Relaxed structures from a DFT study of Cu substituting for Al at the coincidence interface of Al-terminated θ-CuAl2(001) with TiN(001)

They can include metastable forms and reference structures, such as a clean host or a free molecule. Learned potentials proposed many of the starting structures, and made any amorphous part.

A periodic cell (Al47Cu25N32Ti32), relaxed in r2SCAN with the first 28 atoms held:
136
Lattice="6.0007 6.0007 0 -6.0007 6.0007 0 0 0 23.5933" pbc="T T T"
N 0.002 0.001 19.098
Ti 1.493 1.511 19.114
N -2.999 3.001 19.098
N 0.002 3.002 19.076
N 3.002 3.002 19.098
Ti -4.49 4.511 19.114
Ti -1.49 4.492 19.114
Ti 1.511 4.511 19.114
N -2.999 6.002 19.076
N 0.002 6.002 19.098
N 3.002 6.002 19.076
Ti -1.508 7.493 19.114
Ti 1.493 7.511 19.114
Ti 4.493 7.493 19.114
N 0.002 9.002 19.076
Ti -1.49 10.494 19.114
Cu 0.002 0.001 21.013
Cu -2.999 3.001 21.013
Cu 3.002 3.002 21.013
Cu 0.002 6.002 21.013
Al 0.997 2.007 22.212
Al -0.994 3.996 22.212
Al -3.994 5.007 22.212
Al 2.007 5.007 22.212
Al -2.004 6.997 22.212
Al 3.997 6.997 22.212
Al 0.997 8.007 22.212
Al -0.994 9.998 22.212
Al -0.958 2.042 1.024
Al 0.955 3.959 1.021
Al -2.044 5.045 1.019
Al 3.959 5.043 1.022
Al -3.96 6.965 1.029
Al 2.04 6.965 1.023
Al -0.957 8.044 1.023
Al 0.954 9.96 1.021
Cu -3.002 3.004 2.227
Cu 3 3.004 2.236
Cu -0.003 6.001 2.227
Cu 5.998 6.001 2.235
Al 0.961 2.034 3.425
Al -0.966 3.967 3.42
Al -3.971 5.035 3.425
Al 2.033 5.039 3.422
Al -2.041 6.968 3.42
Al 3.956 6.965 3.419
Al 0.959 8.037 3.422
Al -0.967 9.97 3.429
Cu 2.995 3.003 4.645
Cu -0.008 6.005 4.633
Cu 5.991 6.003 4.646
Cu 2.992 9.003 4.632
Al -0.969 2.046 5.832
Al 0.946 3.964 5.831
Al -2.055 5.045 5.828
Al -3.969 6.964 5.84
Al 2.037 6.96 5.837
Al -0.963 8.053 5.845
Al 0.941 9.959 5.842
Al 3.958 5.034 5.861
Cu 2.996 3.004 7.068
Cu -0.011 6.008 7.059
Cu 5.989 5.997 7.068
Cu 2.987 9.006 7.058
Al 0.925 2.066 8.164
Al -0.968 3.961 8.159
Al -3.96 5.059 8.174
Al 2.04 5.06 8.164
Al -2.07 6.947 8.172
Al 3.928 6.949 8.16
Al 0.909 8.085 8.154
Al -1.014 10.005 8.317
Cu -0.014 0.043 9.554
Cu 2.942 2.999 9.553
Cu -0.024 6.018 9.573
Cu 2.968 9.009 9.572
Al -1.465 1.549 10.772
Al 1.436 4.449 10.773
Al -1.559 4.544 10.776
Al 1.551 7.436 10.79
Al -4.472 7.459 10.788
Al -1.413 7.655 10.759
Cu -1.363 10.349 10.806
Al 1.333 10.4 10.759
N 1.491 1.499 12.746
N -1.512 4.503 12.736
N 1.496 4.499 12.733
N -1.506 7.5 12.734
N 4.493 7.496 12.732
N 1.492 10.498 12.734
Ti -0.005 2.995 12.844
Ti 3.034 3.032 12.823
N 4.491 4.501 12.806
Ti -3.015 6.007 12.842
Ti -0.007 6.011 12.842
Ti 3.018 5.974 12.844
Ti 5.958 5.959 12.821
N 1.497 7.495 12.761
Ti 2.982 8.998 12.843
Ti -0.015 9.007 12.865
Ti -1.501 1.502 14.867
Ti 1.496 1.499 14.87
N -0.005 3 14.89
N 2.997 2.999 14.885
Ti -4.502 4.504 14.872
Ti -1.508 4.502 14.864
Ti 1.492 4.495 14.868
N -3.006 6 14.884
N -0.003 5.999 14.891
N 2.994 6 14.882
N 5.998 5.999 14.885
Ti -1.51 7.496 14.872
Ti 1.496 7.498 14.878
N -0.002 8.997 14.9
N 2.997 9 14.891
Ti -1.503 10.496 14.924
Ti -0.001 0.002 17.012
N 1.497 1.502 17.035
Ti -2.999 3 17.007
Ti 0.001 2.998 16.999
Ti 2.997 3 17.012
N -4.5 4.503 17.037
N -1.5 4.499 17.033
N 1.501 4.502 17.036
N 4.5 4.5 17.048
Ti -3.002 6.001 16.998
Ti -0.001 5.998 17.008
Ti 3.001 6 17.002
N -1.503 7.5 17.037
N 1.498 7.502 17.038
N 4.498 7.499 17.035
Ti -0.001 9.002 17.004
Cu 0.001 0.003 23.424
Cu -3.001 3.003 23.422
Cu 3 3.003 23.424
Cu 0 6.003 23.421

A periodic cell (Al47Cu25N32Ti32), relaxed in r2SCAN with the first 28 atoms held:
136
Lattice="6.0007 6.0007 0 -6.0007 6.0007 0 0 0 23.5933" pbc="T T T"
N 0.002 0.001 19.098
Ti 1.493 1.511 19.114
N -2.999 3.001 19.098
N 0.002 3.002 19.076
N 3.002 3.002 19.098
Ti -4.49 4.511 19.114
Ti -1.49 4.492 19.114
Ti 1.511 4.511 19.114
N -2.999 6.002 19.076
N 0.002 6.002 19.098
N 3.002 6.002 19.076
Ti -1.508 7.493 19.114
Ti 1.493 7.511 19.114
Ti 4.493 7.493 19.114
N 0.002 9.002 19.076
Ti -1.49 10.494 19.114
Cu 0.002 0.001 21.013
Cu -2.999 3.001 21.013
Cu 3.002 3.002 21.013
Cu 0.002 6.002 21.013
Al 0.997 2.007 22.212
Al -0.994 3.996 22.212
Al -3.994 5.007 22.212
Al 2.007 5.007 22.212
Al -2.004 6.997 22.212
Al 3.997 6.997 22.212
Al 0.997 8.007 22.212
Al -0.994 9.998 22.212
Al -0.96 2.044 1.022
Al 0.953 3.961 1.019
Al -2.043 5.043 1.022
Al 3.957 5.046 1.02
Al -3.96 6.965 1.023
Al 2.04 6.964 1.026
Al -0.959 8.043 1.022
Al 0.954 9.961 1.019
Cu -3.005 3.004 2.233
Cu 2.997 3.006 2.231
Cu -0.003 6.003 2.232
Cu 5.996 6.003 2.23
Al 0.956 2.038 3.412
Al -0.976 3.976 3.424
Al -3.972 5.037 3.423
Al 2.031 5.043 3.427
Al -2.041 6.971 3.419
Al 3.953 6.967 3.423
Al 0.954 8.04 3.425
Al -0.973 9.975 3.425
Cu 2.989 3.004 4.634
Cu -0.009 6.01 4.642
Cu 5.991 6.008 4.633
Cu 2.987 9.004 4.642
Al -0.963 2.057 5.822
Al 0.935 3.959 5.819
Al -2.056 5.047 5.836
Al -3.972 6.967 5.827
Al 2.031 6.966 5.846
Al -0.971 8.064 5.836
Al 0.928 9.967 5.835
Al 3.97 5.023 5.854
Cu 2.985 3.008 7.056
Cu -0.022 6.028 7.067
Cu 5.984 6.009 7.056
Cu 2.967 9.016 7.066
Al 2.008 5.047 8.116
Al 3.943 6.982 8.115
Al 0.937 2.054 8.167
Al -0.961 3.954 8.17
Al -3.986 5.079 8.161
Al -2.091 6.974 8.16
Al 0.863 8.131 8.172
Al -1.047 10.039 8.371
Cu -0.021 0.028 9.576
Cu -3.023 3.046 9.554
Cu 2.96 3.01 9.574
Cu -0.062 6.011 9.556
Cu 3.467 5.523 10.062
Al -1.407 1.64 10.775
Al 1.35 4.398 10.777
Al -1.596 4.583 10.79
Al 1.588 7.4 10.752
Al -4.481 7.471 10.795
Al -1.475 7.574 10.767
Al 1.414 10.46 10.767
N -1.515 4.507 12.746
N 1.489 4.501 12.742
N -1.505 7.505 12.731
N 1.506 7.487 12.721
N 4.492 7.504 12.741
N 1.489 10.498 12.731
N 1.493 1.5 12.753
Ti 3.058 3.065 12.824
Ti 3.051 5.943 12.816
Ti 5.929 5.936 12.824
Ti -3.028 6.021 12.847
Ti 0.005 6.022 12.844
Ti 2.973 8.987 12.844
N -1.497 10.491 12.809
Ti 0.008 2.984 12.856
Ti -0.05 9.043 12.855
Ti -1.505 1.509 14.867
Ti 1.495 1.501 14.872
N -0.006 3.001 14.897
N 2.995 2.999 14.884
Ti -4.498 4.5 14.863
Ti -1.506 4.501 14.864
Ti 1.486 4.501 14.869
Ti 4.491 4.504 14.934
N -3.006 6.001 14.89
N -0.002 6 14.891
N 2.997 5.998 14.884
N 5.998 6.002 14.884
Ti -1.504 7.493 14.864
Ti 1.504 7.49 14.862
N 0.001 8.995 14.884
N 2.996 8.999 14.891
N 1.497 1.502 17.035
Ti 0.004 2.996 16.998
N -4.499 4.502 17.035
N -1.5 4.5 17.034
N 1.502 4.503 17.036
Ti -3.004 6.003 16.999
Ti 0 6.002 17.005
Ti 3.003 5.997 17.002
N -1.502 7.499 17.035
N 1.498 7.503 17.032
N 4.497 7.498 17.036
Ti -2.999 9.001 17.01
Ti -0.001 9.002 17.002
Ti 2.997 9 17.005
Ti -0.001 11.999 17.01
N -1.499 10.5 17.056
Cu -0.001 0.003 23.423
Cu -3.001 3.003 23.425
Cu 3 3.004 23.424
Cu 0 6.003 23.423

A periodic cell (Al47Cu25N32Ti32), relaxed in r2SCAN with the first 28 atoms held:
136
Lattice="6.0007 6.0007 0 -6.0007 6.0007 0 0 0 23.5933" pbc="T T T"
N 0.002 0.001 19.098
Ti 1.493 1.511 19.114
N -2.999 3.001 19.098
N 0.002 3.002 19.076
N 3.002 3.002 19.098
Ti -4.49 4.511 19.114
Ti -1.49 4.492 19.114
Ti 1.511 4.511 19.114
N -2.999 6.002 19.076
N 0.002 6.002 19.098
N 3.002 6.002 19.076
Ti -1.508 7.493 19.114
Ti 1.493 7.511 19.114
Ti 4.493 7.493 19.114
N 0.002 9.002 19.076
Ti -1.49 10.494 19.114
Cu 0.002 0.001 21.013
Cu -2.999 3.001 21.013
Cu 3.002 3.002 21.013
Cu 0.002 6.002 21.013
Al 0.997 2.007 22.212
Al -0.994 3.996 22.212
Al -3.994 5.007 22.212
Al 2.007 5.007 22.212
Al -2.004 6.997 22.212
Al 3.997 6.997 22.212
Al 0.997 8.007 22.212
Al -0.994 9.998 22.212
Al -0.959 2.046 1.013
Al 0.952 3.96 1.009
Al -2.045 5.044 1.012
Al 3.956 5.045 1.007
Al -3.958 6.963 1.01
Al 2.04 6.963 1.017
Al -0.957 8.045 1.016
Al 0.952 9.96 1.013
Cu -0.003 0.004 2.214
Cu -3.006 3.006 2.223
Cu 2.996 3.003 2.214
Cu -0.005 6.003 2.222
Al 0.953 2.042 3.392
Al -0.975 3.974 3.413
Al -3.97 5.039 3.41
Al 2.025 5.039 3.403
Al -2.045 6.965 3.405
Al 3.956 6.973 3.4
Al 0.961 8.033 3.42
Al -0.97 9.972 3.398
Cu -0.007 0.01 4.609
Cu 2.986 3 4.609
Cu -0.012 6.002 4.63
Cu 2.992 9.007 4.629
Al -0.97 2.046 5.822
Al 0.945 3.964 5.821
Al -2.043 5.032 5.831
Al 3.926 5.066 5.755
Al -3.965 6.959 5.8
Al 2.043 6.954 5.812
Al -0.967 8.053 5.813
Al 0.938 9.963 5.811
Cu -0.008 0.019 7.024
Cu 2.973 2.999 7.025
Cu -0.003 6.001 7.056
Cu 2.993 8.997 7.057
Al -3.967 5.061 8.122
Al -2.074 6.955 8.12
Al 0.931 8.062 8.08
Al -1.076 10.069 8.069
Al 0.963 2.026 8.155
Al -0.933 3.925 8.155
Al 2.06 5.048 8.181
Al 3.944 6.932 8.179
Cu -2.992 3.014 9.554
Cu -0.027 5.978 9.554
Cu -2.97 8.994 9.556
Cu -0.006 11.957 9.557
Cu -0.15 9.141 10.022
Al -1.4 1.589 10.756
Al 1.401 4.389 10.758
Al -1.534 4.522 10.804
Al -4.395 4.603 10.821
Al -1.613 7.385 10.819
Al 1.553 7.435 10.781
Al -4.475 7.464 10.793
N 1.503 4.5 12.723
N 1.491 7.503 12.738
N 4.494 7.491 12.723
N 1.494 1.5 12.763
Ti 0.013 2.978 12.847
Ti 3.055 3.066 12.836
N -1.504 4.496 12.766
N 4.491 4.503 12.795
Ti 5.928 5.941 12.835
N -1.502 7.496 12.763
Ti -0.056 9.05 12.798
N 1.499 10.496 12.764
Ti 3.05 5.947 12.854
Ti -3.026 6.021 12.869
Ti 0.018 5.998 12.86
Ti 2.997 8.974 12.861
Ti -1.499 1.508 14.864
N -0.002 2.999 14.899
N 2.997 2.998 14.89
Ti -4.496 4.497 14.874
Ti -1.507 4.503 14.875
Ti 1.487 4.496 14.866
N -3.003 5.998 14.909
N 0 5.999 14.899
N 2.994 6.002 14.876
N 6 6 14.89
Ti -4.5 7.497 14.878
Ti -1.5 7.492 14.874
Ti 1.484 7.51 14.866
N -0.001 8.998 14.882
N 2.998 8.999 14.9
Ti -1.491 10.486 14.933
N 1.497 1.503 17.038
Ti 0.006 2.995 17.006
Ti 2.999 3.005 17.009
N -4.5 4.501 17.039
N -1.499 4.498 17.038
N 1.502 4.503 17.036
Ti -3.005 6.004 17.005
Ti 0.004 5.999 17.006
Ti 3.003 5.998 17
Ti 5.996 6.002 17.01
N -1.502 7.501 17.039
N 1.498 7.503 17.035
N 4.498 7.499 17.036
Ti -0.002 9.004 17.006
Ti 3.001 8.996 17.005
N 4.501 4.5 17.056
Cu 0 0.003 23.416
Cu -3.002 3.003 23.42
Cu 3 3.003 23.415
Cu -0.001 6.004 23.419

A slab (Al47Cu25N32Ti32), relaxed in r2SCAN with the first 28 atoms held:
136
Lattice="6.0007 6.0007 0 -6.0007 6.0007 0 0 0 34.26" pbc="T T F"
N 0.001 3.001 12.831
N -2.999 6.002 12.831
N 3.002 6.001 12.831
N 0.001 9.002 12.831
N 0.001 0.001 12.852
Ti 1.492 1.51 12.868
N -2.999 3.001 12.852
N 3.002 3.001 12.852
Ti -4.491 4.51 12.868
Ti -1.49 4.492 12.868
Ti 1.51 4.51 12.868
N 0.001 6.001 12.852
Ti -1.508 7.493 12.868
Ti 1.492 7.511 12.868
Ti 4.493 7.492 12.868
Ti -1.49 10.493 12.868
Cu 0.001 0.001 14.768
Cu -2.999 3.001 14.768
Cu 3.002 3.001 14.768
Cu 0.001 6.001 14.768
Al 0.996 2.006 15.966
Al -0.994 3.996 15.966
Al -3.994 5.006 15.966
Al 2.007 5.006 15.966
Al -2.004 6.997 15.966
Al 3.997 6.996 15.966
Al 0.996 8.007 15.966
Al -0.994 9.997 15.966
N -1.498 1.501 6.493
N -4.498 4.501 6.493
N -1.497 4.501 6.493
N 1.503 4.501 6.493
N -4.498 7.502 6.494
N -1.498 7.502 6.493
N 1.503 7.502 6.494
N -1.497 10.502 6.493
Ti -2.998 3.001 6.656
Ti 0.003 3.001 6.654
Ti -5.998 6.002 6.656
Ti -2.998 6.002 6.654
Ti 0.003 6.002 6.656
Ti 3.003 6.002 6.654
Ti -2.998 9.002 6.656
Ti 0.003 9.002 6.654
N -2.998 3.001 8.643
N 0.002 3.001 8.631
N -5.998 6.002 8.643
N -2.998 6.002 8.631
N 0.002 6.002 8.643
N 3.003 6.002 8.631
N -2.998 9.002 8.643
N 0.002 9.002 8.63
Ti -1.498 1.5 8.663
Ti 1.503 1.502 8.663
Ti -4.498 4.502 8.662
Ti -1.498 4.501 8.662
Ti 1.503 4.502 8.663
Ti -1.498 7.501 8.662
Ti 1.502 7.503 8.663
Ti -1.498 10.501 8.663
Ti 0.002 3.001 10.744
Ti -2.998 6.001 10.745
Ti 3.002 6.001 10.744
Ti 0.002 9.002 10.744
Ti 0.002 0.001 10.752
N -1.5 1.499 10.803
N 1.5 1.502 10.803
Ti -2.998 3.001 10.752
N -4.497 4.503 10.803
N -1.497 4.5 10.803
N 1.504 4.503 10.803
Ti 0.002 6.002 10.752
N -1.5 7.5 10.803
N 1.5 7.503 10.803
Ti -2.998 9.002 10.752
N -1.497 10.5 10.802
Cu 0.001 0.001 17.172
Cu -2.998 3.001 17.176
Cu 3.001 3.001 17.172
Cu 0.002 6.002 17.176
Al 3.955 5.045 18.345
Al -0.954 2.046 18.356
Al 0.954 3.958 18.357
Al -2.045 5.046 18.354
Al -3.956 6.959 18.353
Al 2.046 6.96 18.356
Al -0.952 8.047 18.356
Al 0.953 9.958 18.354
Cu -0.003 0.004 19.562
Cu -3.002 3.003 19.569
Cu 2.998 3.005 19.562
Cu -0.001 6.003 19.57
Al 0.971 2.03 20.74
Al -0.959 3.961 20.747
Al -3.964 5.049 20.741
Al 2.034 5.041 20.748
Al -2.046 6.965 20.741
Al 3.959 6.97 20.747
Al 0.956 8.044 20.744
Al -0.964 9.968 20.731
Cu 2.999 3.004 21.942
Cu 5.996 6.003 21.942
Cu -2.996 3.014 21.951
Cu -0.01 5.997 21.952
Al 3.938 5.064 23.121
Al 2.023 6.98 23.138
Al -0.967 8.049 23.133
Al 0.953 9.971 23.131
Al -0.952 2.046 23.167
Al 0.957 3.952 23.168
Al -2.075 5.078 23.151
Al -4.025 7.026 23.221
Cu -3.013 3.027 24.341
Cu 3.014 3.046 24.331
Cu -0.025 6.015 24.343
Cu 5.956 5.991 24.331
Cu 0.863 2.142 25.388
Al -0.918 3.921 25.515
Al -3.982 5.088 25.474
Al 2.021 5.067 25.494
Al -2.085 6.984 25.477
Al 3.933 6.981 25.495
Al 0.955 8.05 25.494
Al -0.939 9.943 25.493
Cu -2.977 3.031 26.804
Cu 3.042 3.048 26.758
Cu -0.031 5.981 26.806
Cu 5.952 5.964 26.755
Al -4.079 7.079 27.603
Al -0.865 2.059 27.689
Al 0.949 3.872 27.694
Al 3.855 5.148 27.714
Al -2.214 5.215 27.692
Al -0.911 8.075 27.729
Al 0.939 9.925 27.732
Al 2.02 6.981 27.772

A slab (Al47Cu25N32Ti32), relaxed in r2SCAN with the first 28 atoms held:
136
Lattice="6.0007 6.0007 0 -6.0007 6.0007 0 0 0 34.26" pbc="T T F"
N 0.001 3.001 12.831
N -2.999 6.002 12.831
N 3.002 6.001 12.831
N 0.001 9.002 12.831
N 0.001 0.001 12.852
Ti 1.492 1.51 12.868
N -2.999 3.001 12.852
N 3.002 3.001 12.852
Ti -4.491 4.51 12.868
Ti -1.49 4.492 12.868
Ti 1.51 4.51 12.868
N 0.001 6.001 12.852
Ti -1.508 7.493 12.868
Ti 1.492 7.511 12.868
Ti 4.493 7.492 12.868
Ti -1.49 10.493 12.868
Cu 0.001 0.001 14.768
Cu -2.999 3.001 14.768
Cu 3.002 3.001 14.768
Cu 0.001 6.001 14.768
Al 0.996 2.006 15.966
Al -0.994 3.996 15.966
Al -3.994 5.006 15.966
Al 2.007 5.006 15.966
Al -2.004 6.997 15.966
Al 3.997 6.996 15.966
Al 0.996 8.007 15.966
Al -0.994 9.997 15.966
N -1.499 1.501 6.493
N 1.501 1.501 6.494
N -4.5 4.501 6.493
N -1.499 4.501 6.494
N 1.501 4.501 6.493
N 4.502 4.501 6.494
N -1.499 7.502 6.492
N 1.501 7.502 6.494
Ti 0.001 0.001 6.656
Ti -3 3.001 6.656
Ti 0.001 3.001 6.654
Ti 3.001 3.001 6.656
Ti -3 6.001 6.654
Ti 0.001 6.002 6.656
Ti 3.001 6.001 6.654
Ti 0.001 9.002 6.654
N 0.001 0.001 8.643
N -3 3.001 8.643
N 0.001 3.001 8.631
N 3.001 3.001 8.643
N -2.999 6.001 8.631
N 0.001 6.002 8.643
N 3.001 6.001 8.631
N 0.001 9.002 8.63
Ti -1.5 1.5 8.662
Ti 1.501 1.501 8.662
Ti -4.499 4.502 8.662
Ti -1.499 4.5 8.662
Ti 1.501 4.502 8.663
Ti 4.502 4.501 8.662
Ti -1.499 7.501 8.663
Ti 1.501 7.502 8.662
Ti 0.001 3.001 10.745
Ti -2.999 6.002 10.744
Ti 3.001 6.001 10.745
Ti 0.001 9.002 10.745
Ti 0.001 0 10.752
N 1.5 1.502 10.803
Ti -2.999 3.001 10.752
Ti 3.002 3.001 10.752
N -4.498 4.503 10.803
N -1.498 4.5 10.803
N 1.503 4.503 10.803
Ti 0.001 6.002 10.752
N -1.501 7.5 10.803
N 1.5 7.503 10.802
N 4.5 7.5 10.803
N -1.497 10.5 10.803
Cu 0.001 0.001 17.179
Cu -2.999 3.001 17.177
Cu 3.002 3.001 17.173
Cu 0.001 6.001 17.171
Al -0.951 8.047 18.35
Al -0.952 2.045 18.361
Al 0.956 3.956 18.351
Al -2.045 5.044 18.354
Al 3.962 5.043 18.358
Al -3.955 6.96 18.358
Al 2.048 6.959 18.354
Al 0.952 9.955 18.361
Cu -2.999 3.002 19.574
Cu 3.002 3.003 19.566
Cu -5.997 6.001 19.579
Cu 0.003 6.001 19.558
Al 0.963 2.038 20.748
Al -0.957 3.959 20.738
Al 2.045 5.043 20.731
Al -2.037 6.966 20.73
Al 0.966 8.042 20.745
Al -0.957 9.967 20.75
Al -3.961 5.036 20.759
Al 3.97 6.967 20.754
Cu 3.004 3.007 21.948
Cu 0.003 6.004 21.931
Cu 0.002 0.002 21.972
Cu -2.995 2.999 21.965
Al 0.956 3.954 23.13
Al -2.047 5.043 23.136
Al -0.942 8.068 23.126
Al -0.964 2.028 23.182
Al 3.987 5.038 23.177
Al -3.963 6.968 23.15
Al 2.06 6.961 23.151
Al 0.969 9.971 23.18
Cu 0.003 6.021 24.299
Cu -2.981 9.008 24.336
Cu -2.986 3.001 24.375
Cu -5.987 6.011 24.39
Al 2.056 5.07 25.443
Al 0.975 2.065 25.507
Al -0.913 3.971 25.482
Al -3.96 5.038 25.542
Al -2.059 6.944 25.472
Al 0.948 8.086 25.498
Al 3.988 6.974 25.607
Al -0.986 10.028 25.63
Cu -0.011 6.031 26.72
Cu -3.01 8.954 26.776
Cu 0 0.049 26.896
Cu -2.949 3.005 26.854
Cu 3.651 5.209 27.472
Al -0.667 2.327 27.743
Al -0.945 8.056 27.749
Al -1.997 5.069 27.778
Al -3.875 6.889 27.769
Al 2.002 6.969 27.807
Al 0.912 9.891 27.775
Al 1.216 4.233 27.921

A slab (Al47Cu25N32Ti32), relaxed in r2SCAN with the first 28 atoms held:
136
Lattice="6.0007 6.0007 0 -6.0007 6.0007 0 0 0 34.26" pbc="T T F"
N 0.001 3.001 12.831
N -2.999 6.002 12.831
N 3.002 6.001 12.831
N 0.001 9.002 12.831
N 0.001 0.001 12.852
Ti 1.492 1.51 12.868
N -2.999 3.001 12.852
N 3.002 3.001 12.852
Ti -4.491 4.51 12.868
Ti -1.49 4.492 12.868
Ti 1.51 4.51 12.868
N 0.001 6.001 12.852
Ti -1.508 7.493 12.868
Ti 1.492 7.511 12.868
Ti 4.493 7.492 12.868
Ti -1.49 10.493 12.868
Cu 0.001 0.001 14.768
Cu -2.999 3.001 14.768
Cu 3.002 3.001 14.768
Cu 0.001 6.001 14.768
Al 0.996 2.006 15.966
Al -0.994 3.996 15.966
Al -3.994 5.006 15.966
Al 2.007 5.006 15.966
Al -2.004 6.997 15.966
Al 3.997 6.996 15.966
Al 0.996 8.007 15.966
Al -0.994 9.997 15.966
Cu 4.517 6.017 4.368
N 1.499 1.503 6.497
N -1.498 4.506 6.499
N 1.505 4.498 6.495
N -1.498 7.497 6.499
N 1.504 7.505 6.495
N 1.499 10.499 6.496
N -1.499 1.552 6.573
Ti -3.001 6.002 6.647
Ti 0.006 6.001 6.648
Ti 3.009 6.001 6.558
Ti 5.997 6 6.554
N -1.498 10.451 6.572
Ti -3.001 3.009 6.655
Ti 0.003 3.007 6.654
Ti -2.999 8.995 6.656
Ti 0.004 8.993 6.654
N -3 3.003 8.642
N 0.003 3.003 8.631
N -3.002 6.001 8.626
N 0.005 6.002 8.638
N 3.006 6.001 8.61
N 5.999 6.001 8.621
N -2.999 9 8.643
N 0.003 8.999 8.631
Ti 1.483 1.487 8.66
Ti -4.517 4.517 8.659
Ti -1.498 4.5 8.662
Ti 1.521 4.516 8.659
Ti 4.502 4.526 8.655
Ti -1.499 7.5 8.662
Ti 1.522 7.487 8.657
Ti 4.504 7.476 8.655
Ti 0.003 3.006 10.745
Ti -2.995 6 10.741
Ti -0.003 6.002 10.749
Ti 0.004 8.996 10.745
N -1.5 1.501 10.804
N 1.5 1.502 10.803
Ti -3.001 3.006 10.754
N -4.498 4.503 10.802
N -1.497 4.5 10.802
N 1.504 4.503 10.802
Ti -5.995 6 10.764
Ti 2.998 6.003 10.753
N -1.5 7.499 10.803
N 1.5 7.503 10.802
Ti -2.999 8.997 10.752
N -1.497 10.498 10.804
Cu -2.999 3 17.176
Cu 3.003 3.001 17.173
Cu -5.999 6.001 17.173
Cu 0.003 6 17.176
Al -0.951 2.045 18.357
Al 0.956 3.954 18.357
Al -2.044 5.044 18.355
Al 3.962 5.04 18.358
Al -3.953 6.958 18.355
Al 2.044 6.959 18.359
Al -0.95 8.045 18.356
Al 0.954 9.955 18.356
Cu -2.997 3.001 19.568
Cu -5.997 6 19.566
Cu 0.001 5.999 19.569
Cu -2.997 8.999 19.568
Al 0.97 2.033 20.747
Al -0.953 3.957 20.747
Al -3.96 5.034 20.745
Al 2.038 5.035 20.743
Al -2.034 6.962 20.748
Al 3.967 6.963 20.742
Al -0.951 9.957 20.74
Al 0.965 8.036 20.759
Cu -2.992 3 21.955
Cu -5.995 5.996 21.953
Cu 0 5.995 21.957
Cu -2.993 9 21.955
Al -0.954 2.035 23.142
Al 0.969 3.959 23.145
Al 3.974 5.031 23.148
Al -2.032 5.034 23.166
Al -3.951 6.955 23.154
Al 2.048 6.954 23.153
Al -0.943 8.044 23.155
Al 0.959 9.945 23.152
Cu 0.007 11.988 24.349
Cu 0.021 5.995 24.359
Cu -2.984 8.996 24.351
Cu 3.008 8.985 24.357
Al 0.944 2.055 25.502
Al -0.952 3.954 25.531
Al -3.944 5.041 25.505
Al 2.08 5.037 25.489
Al -2.036 6.95 25.507
Al 3.97 6.923 25.481
Al 0.94 8.064 25.529
Al -1.009 10.011 25.621
Cu 0.019 0.029 26.791
Cu 2.968 2.983 26.793
Cu 0.024 6.023 26.829
Cu 2.98 8.99 26.822
Al 2.288 6.73 27.663
Al -0.939 2.072 27.774
Al 0.912 3.917 27.765
Al -2.057 5.066 27.785
Al -3.921 6.921 27.784
Al -0.941 8.1 27.763
Al 0.899 9.938 27.757
